Relaxed crystal structures

CaSb2O6 (P321), relaxed in r2SCAN:
{"group": "P321", "cell": {"a": 8.921, "c": 4.971}, "sites": [["Ca", "3e", 0.628, 0, 0], ["Sb", "1a", 0, 0, 0], ["Sb", "2d", "1/3", "2/3", 0.5017], ["Sb", "3f", 0.3018, 0, 0.5], ["O", "6g", 0.1073, 0.8992, 0.7627], ["O", "6g", 0.4766, 0.5994, 0.7158], ["O", "6g", 0.2315, 0.7844, 0.2862]]}

Ca3Sb5AsO18 (P321), relaxed in r2SCAN:
{"group": "P321", "cell": {"a": 8.83, "c": 4.915}, "sites": [["Ca", "3e", 0.6304, 0, 0], ["As", "1a", 0, 0, 0], ["Sb", "2d", "1/3", "2/3", 0.5123], ["Sb", "3f", 0.293, 0, 0.5], ["O", "6g", 0.0993, 0.9032, 0.7763], ["O", "6g", 0.485, 0.6067, 0.7262], ["O", "6g", 0.2244, 0.7798, 0.2954]]}
